Relaxed structures: P4/nmm ZrS(001) on Pnma Ca2Si(100)

10 cells of ZrS(001) on 3 of Ca2Si(100), with [110] along [011]; the film is strained by +3.7% and −3.0% in the plane and −0.7% along its normal. The learned potential PET-MAD placed the film on the substrate, for up to three pairs of terminations. DFT then relaxed up to 6 Å on each side of the interface, with the rest of the substrate held and the rest of the film rigid, and the same atoms of each slab alone.

The interface (72 Ca, 60 S, 36 Si and 60 Zr atoms), relaxed in r2SCAN+rVV10:
228
Lattice="4.809 8.9982 0 -9.618 8.9982 0 0 0 51.84" pbc="T T F"
Ca -3.609 7.293 6.545
Ca 1.2 7.293 6.545
Ca -3.609 16.292 6.545
Ca -3.614 3.648 7.017
Ca 1.195 3.648 7.017
Ca -3.614 12.646 7.017
Si -1.204 5.552 7.661
Si -6.013 14.55 7.661
Si -1.204 14.55 7.661
Si -8.417 9.948 8.075
Si -3.608 9.948 8.075
Si 1.201 9.948 8.075
Ca -6.011 8.471 8.713
Ca -1.202 8.471 8.713
Ca 3.607 8.471 8.713
Ca -1.2 2.896 9.6
Ca -6.009 11.894 9.6
Ca -1.2 11.894 9.6
Ca -3.603 6.114 9.961
Ca 1.206 6.114 9.961
Ca -3.603 15.112 9.961
Ca -8.416 9.675 11.04
Ca -3.607 9.675 11.04
Ca 1.202 9.675 11.04
Si -3.607 3.563 11.746
Si 1.202 3.563 11.746
Si -6.011 8.062 11.699
Si -1.202 8.062 11.699
Si 3.607 8.062 11.699
Si -3.607 12.561 11.746
Ca -1.202 5.175 12.448
Ca -6.011 14.174 12.448
Ca -1.202 14.174 12.448
Ca -1.202 1.607 13.475
Ca -6.011 10.605 13.475
Ca -1.202 10.605 13.475
Ca -3.607 7.391 13.766
Ca 1.202 7.391 13.766
Ca -3.607 16.39 13.766
Ca -3.607 3.823 14.792
Ca 1.202 3.823 14.792
Ca -3.607 12.821 14.792
Si -1.202 5.436 15.494
Si -8.416 9.935 15.541
Si -3.607 9.935 15.541
Si 1.202 9.935 15.541
Si -6.011 14.434 15.494
Si -1.202 14.434 15.494
Ca -6.011 8.322 16.243
Ca -1.202 8.322 16.243
Ca 3.607 8.322 16.243
Ca -1.202 2.892 17.27
Ca -6.011 11.89 17.27
Ca -1.202 11.89 17.27
Ca -3.607 6.106 17.561
Ca 1.202 6.106 17.561
Ca -3.607 15.104 17.561
Ca -8.416 9.675 18.587
Ca -3.607 9.675 18.587
Ca 1.202 9.675 18.587
Si -3.607 3.563 19.336
Si 1.202 3.563 19.336
Si -6.011 8.062 19.289
Si -1.202 8.062 19.289
Si 3.607 8.062 19.289
Si -3.607 12.561 19.336
Ca -1.202 5.175 20.038
Ca -6.011 14.174 20.038
Ca -1.202 14.174 20.038
Ca -1.202 1.607 21.064
Ca -6.011 10.605 21.064
Ca -1.202 10.605 21.064
Ca -3.607 7.391 21.355
Ca 1.202 7.391 21.355
Ca -3.607 16.39 21.355
Ca -3.607 3.823 22.382
Ca 1.202 3.823 22.382
Ca -3.607 12.821 22.382
Si -1.202 5.436 23.084
Si -8.425 9.944 23.056
Si -3.595 9.953 23.093
Si 1.203 9.97 23.112
Si -6.011 14.434 23.084
Si -1.202 14.434 23.084
Ca -6.015 8.313 23.765
Ca -1.171 8.315 23.817
Ca 3.577 8.305 23.797
Ca -1.222 2.978 24.91
Ca -6.029 11.922 24.874
Ca -1.168 11.937 24.879
Ca -3.594 6.087 25.235
Ca -3.657 15.057 25.298
Ca 1.205 6.055 25.387
Ca -8.452 9.52 26.059
Ca -3.575 9.55 26.122
Ca 1.224 9.563 26.19
Si -6.007 8.073 26.692
Si 3.599 7.938 26.763
Si -1.18 8.059 26.788
Si 1.18 3.395 27.089
Si -3.609 3.524 27.069
Si -3.604 12.483 27.148
Ca -1.136 14.463 27.93
Ca -1.374 5.374 28.069
Ca -5.996 14.247 28.088
Ca -6.062 10.652 28.215
Ca -1.062 1.725 28.329
Ca -1.24 10.9 28.322
S -5.626 6.203 30.645
S -2.196 6.964 30.63
S -4.161 14.506 30.637
S -1.25 3.559 30.662
S 2.224 4.609 30.673
S 1.165 8.072 30.689
S 4.54 9.163 30.704
S -3.161 10.653 30.7
S -6.47 9.924 30.788
S 0.078 11.545 30.762
Zr 1.039 2.4 31.334
Zr -3.517 4.79 31.316
Zr -7.721 7.683 31.333
Zr -4.352 8.383 31.317
Zr -2.119 12.999 31.328
Zr 0.045 5.822 31.41
Zr 3.378 6.897 31.376
Zr -1.075 9.195 31.381
Zr 2.259 10.31 31.445
Zr -5.208 12.225 31.357
Zr -5.584 6.257 33.344
Zr -1.248 3.562 33.375
Zr 2.143 4.474 33.393
Zr -2.216 7.144 33.368
Zr 1.162 8.088 33.429
Zr 4.538 9.014 33.389
Zr -6.529 9.897 33.398
Zr -3.179 10.759 33.378
Zr 0.191 11.657 33.416
Zr -4.114 14.378 33.367
S 0.932 2.247 33.944
S -3.419 4.91 33.934
S -7.729 7.635 33.933
S -4.381 8.504 33.923
S -1.97 13.009 33.938
S -0.037 5.816 33.972
S 3.346 6.737 33.964
S -1.029 9.407 33.966
S 2.367 10.329 33.998
S -5.316 12.134 33.957
S -1.244 3.575 36.232
S 2.122 4.475 36.232
S -5.572 6.275 36.232
S -2.206 7.174 36.232
S 1.161 8.074 36.232
S 4.527 8.974 36.232
S -6.534 9.874 36.232
S -3.167 10.774 36.232
S 0.199 11.674 36.232
S -4.129 14.373 36.232
Zr 0.921 2.226 36.824
Zr -3.407 4.926 36.824
Zr -0.041 5.825 36.824
Zr 3.326 6.725 36.824
Zr -7.735 7.625 36.824
Zr -4.369 8.525 36.824
Zr -1.003 9.425 36.824
Zr 2.364 10.325 36.824
Zr -5.331 12.124 36.824
Zr -1.964 13.024 36.824
Zr -1.242 3.576 38.912
Zr 2.124 4.476 38.912
Zr -5.57 6.276 38.912
Zr -2.204 7.176 38.912
Zr 1.162 8.075 38.912
Zr 4.529 8.975 38.912
Zr -6.532 9.875 38.912
Zr -3.166 10.775 38.912
Zr 0.2 11.675 38.912
Zr -4.128 14.374 38.912
S 0.921 2.225 39.502
S -3.407 4.925 39.502
S -0.041 5.824 39.502
S 3.326 6.724 39.502
S -7.735 7.624 39.502
S -4.369 8.524 39.502
S -1.002 9.424 39.502
S 2.364 10.324 39.502
S -5.33 12.123 39.502
S -1.964 13.023 39.502
S -1.242 3.555 41.82
S 2.125 4.455 41.82
S -5.57 6.255 41.82
S -2.204 7.155 41.82
S 1.163 8.055 41.82
S 4.529 8.954 41.82
S -6.532 9.854 41.82
S -3.165 10.754 41.82
S 0.201 11.654 41.82
S -4.127 14.353 41.82
Zr 0.923 2.205 42.505
Zr -3.405 4.904 42.505
Zr -0.039 5.804 42.505
Zr 3.328 6.704 42.505
Zr -7.733 7.604 42.505
Zr -4.367 8.504 42.505
Zr -1.001 9.404 42.505
Zr 2.366 10.303 42.505
Zr -5.329 12.103 42.505
Zr -1.962 13.003 42.505
Zr -1.24 3.555 44.458
Zr 2.126 4.455 44.458
Zr -5.568 6.255 44.458
Zr -2.202 7.154 44.458
Zr 1.164 8.054 44.458
Zr 4.531 8.954 44.458
Zr -6.53 9.854 44.458
Zr -3.164 10.754 44.458
Zr 0.203 11.654 44.458
Zr -4.125 14.353 44.458
S 0.923 2.205 45.168
S -3.405 4.904 45.168
S -0.039 5.804 45.168
S 3.327 6.704 45.168
S -7.733 7.604 45.168
S -4.367 8.504 45.168
S -1.001 9.403 45.168
S 2.365 10.303 45.168
S -5.329 12.103 45.168
S -1.963 13.003 45.168

The strained slab of P4/nmm ZrS(001) alone (60 S and 60 Zr atoms), relaxed in r2SCAN+rVV10:
120
Lattice="4.809 8.9982 0 -9.618 8.9982 0 0 0 28" pbc="T T F"
S -1.249 3.591 6.798
S 2.117 4.491 6.798
S -5.577 6.29 6.798
S -2.211 7.19 6.798
S 1.155 8.09 6.798
S 4.522 8.99 6.798
S -6.539 9.89 6.798
S -3.173 10.79 6.798
S 0.193 11.689 6.798
S -4.135 14.389 6.798
Zr 0.915 2.241 7.511
Zr -3.413 4.941 7.511
Zr -0.047 5.84 7.511
Zr 3.319 6.74 7.511
Zr -7.741 7.64 7.511
Zr -4.375 8.54 7.511
Zr -1.009 9.44 7.511
Zr 2.358 10.34 7.511
Zr -5.337 12.139 7.511
Zr -1.971 13.039 7.511
Zr -1.249 3.592 9.514
Zr 2.117 4.491 9.514
Zr -5.577 6.291 9.514
Zr -2.211 7.191 9.514
Zr 1.155 8.091 9.514
Zr 4.521 8.991 9.514
Zr -6.539 9.89 9.514
Zr -3.173 10.79 9.514
Zr 0.193 11.69 9.514
Zr -4.135 14.389 9.514
S 0.915 2.242 10.101
S -3.413 4.941 10.101
S -0.047 5.841 10.101
S 3.319 6.741 10.101
S -7.742 7.641 10.101
S -4.375 8.541 10.101
S -1.009 9.441 10.101
S 2.357 10.34 10.101
S -5.337 12.14 10.101
S -1.971 13.04 10.101
S -1.25 3.591 12.368
S 2.116 4.491 12.368
S -5.578 6.291 12.368
S -2.212 7.191 12.368
S 1.155 8.09 12.368
S 4.521 8.99 12.368
S -6.54 9.89 12.368
S -3.173 10.79 12.368
S 0.193 11.69 12.368
S -4.135 14.389 12.368
Zr 0.915 2.242 12.96
Zr -3.413 4.942 12.96
Zr -0.047 5.842 12.96
Zr 3.32 6.741 12.96
Zr -7.741 7.641 12.96
Zr -4.375 8.541 12.96
Zr -1.009 9.441 12.96
Zr 2.358 10.341 12.96
Zr -5.337 12.14 12.96
Zr -1.97 13.04 12.96
Zr -1.248 3.593 15.048
Zr 2.118 4.492 15.048
Zr -5.576 6.292 15.048
Zr -2.21 7.192 15.048
Zr 1.156 8.092 15.048
Zr 4.523 8.992 15.048
Zr -6.538 9.891 15.048
Zr -3.172 10.791 15.048
Zr 0.194 11.691 15.048
Zr -4.134 14.39 15.048
S 0.915 2.241 15.638
S -3.413 4.941 15.638
S -0.047 5.841 15.638
S 3.32 6.74 15.638
S -7.741 7.64 15.638
S -4.375 8.54 15.638
S -1.008 9.44 15.638
S 2.358 10.34 15.638
S -5.336 12.139 15.638
S -1.97 13.039 15.638
S -1.248 3.572 17.956
S 2.119 4.471 17.956
S -5.576 6.271 17.956
S -2.209 7.171 17.956
S 1.157 8.071 17.956
S 4.523 8.971 17.956
S -6.538 9.87 17.956
S -3.171 10.77 17.956
S 0.195 11.67 17.956
S -4.133 14.37 17.956
Zr 0.917 2.221 18.641
Zr -3.411 4.921 18.641
Zr -0.045 5.821 18.641
Zr 3.322 6.72 18.641
Zr -7.739 7.62 18.641
Zr -4.373 8.52 18.641
Zr -1.007 9.42 18.641
Zr 2.36 10.32 18.641
Zr -5.335 12.119 18.641
Zr -1.968 13.019 18.641
Zr -1.246 3.571 20.594
Zr 2.12 4.471 20.594
Zr -5.574 6.271 20.594
Zr -2.208 7.171 20.594
Zr 1.158 8.07 20.594
Zr 4.525 8.97 20.594
Zr -6.536 9.87 20.594
Zr -3.17 10.77 20.594
Zr 0.197 11.67 20.594
Zr -4.131 14.369 20.594
S 0.917 2.221 21.304
S -3.411 4.92 21.304
S -0.045 5.82 21.304
S 3.321 6.72 21.304
S -7.739 7.62 21.304
S -4.373 8.52 21.304
S -1.007 9.419 21.304
S 2.359 10.319 21.304
S -5.335 12.119 21.304
S -1.969 13.019 21.304
